Crystal record: Fe4C3O (R-3m)

Fe4C3O was modelled from Ti4C3O (R-3m; itself a constructed crystal) by replacing Ti by Hf, then replacing Hf by Fe.

We optimised the atoms and lattice with plane-wave r2SCAN, keeping the symmetry. For comparison we relaxed it with PBEsol and the machine-learned potential MACE-MPA-0.

Computing times, on virtual CPUs of a shared AMD EPYC server
Method | k-points | One run
r2SCAN | 13×13×13 | 2.3 min on 2 CPUs
PBEsol | 13×13×13 | 2.1 min on 1 CPU
r2SCAN (second run) | 13×13×13 | 2.3 min on 2 CPUs
HSE06 | 11×11×11 | 2.8 min on 16 CPUs
MACE-MPA-0 | n/a | under 1 s on 1 CPU
PBEsol+DMFT (w2dynamics) | 14×14×14 | not given
One run is the wall time to compute the 8-atom cell from scratch, at fixed geometry with those k-points, plus any analysis of its bands, orbitals and charges, which differs between methods. DMFT's k-points and times are for primitive cells, which can have fewer atoms, and one run covers its bands and all the iterations of its loop.

A machine-learned potential finds that this structure, once disturbed, distorts and gains at least 20 meV per atom. r2SCAN tends to overstate a metal's moments. The formation energy's elemental references include diamond-cubic C. The density of states is a broadened average over interpolated bands, and can be 20% or more from the value at the Fermi level itself. Bulk Fe4C3O was computed with parallel spins. At its relaxed geometry under PBEsol, the lower of two antiparallel starts ends within 15 meV per magnetic atom, so the true order is left open. That test may not hold for r2SCAN, which finds much larger moments.

The crystal is trigonal (R-3m). Its primitive cell in extended XYZ format, in Å:
8
Lattice="1.4318 2.48 0 -1.4318 2.48 0 0 -1.6534 9.4611" pbc="T T T"
C 0 0 0
C 0 0 7.06
C 0 3.307 2.401
O 0 1.653 4.731
Fe 0 0 3.337
Fe 0 3.307 6.124
Fe 0 1.653 1.17
Fe 0 1.653 8.291

At 0 K, MACE-MPA-0 finds it unstable against strain. In r2SCAN it is unstable against its elements.

Property | r2SCAN | PBEsol | MACE-MPA-0
Formation energy (eV/atom) | 0.206 | 0.070 | n/a
Spin moment per atom (μB) | 0.91 | 0.37 | n/a
Volume per atom (Å³) | 8.40 | 8.02 | 9.32
Density of states at E_F (states/eV per atom) | 0.63 | 0.90 | n/a

It has no band gap in r2SCAN, and the states at the Fermi level are mainly Fe d. Dynamical mean-field theory (PBEsol+DMFT in w2dynamics; U = 7.2 eV and J = 0.82 eV on Fe d; a static U of 8 eV on O p) describes the paramagnet at 600 K. Such results depend on U and J, and some true Mott insulators stay metals. The paramagnet is a metal whose quasiparticles are damped, so its mass enhancement is rough. It has a mass enhancement of 2.6 and unscreened d moments of up to 1.3 μB.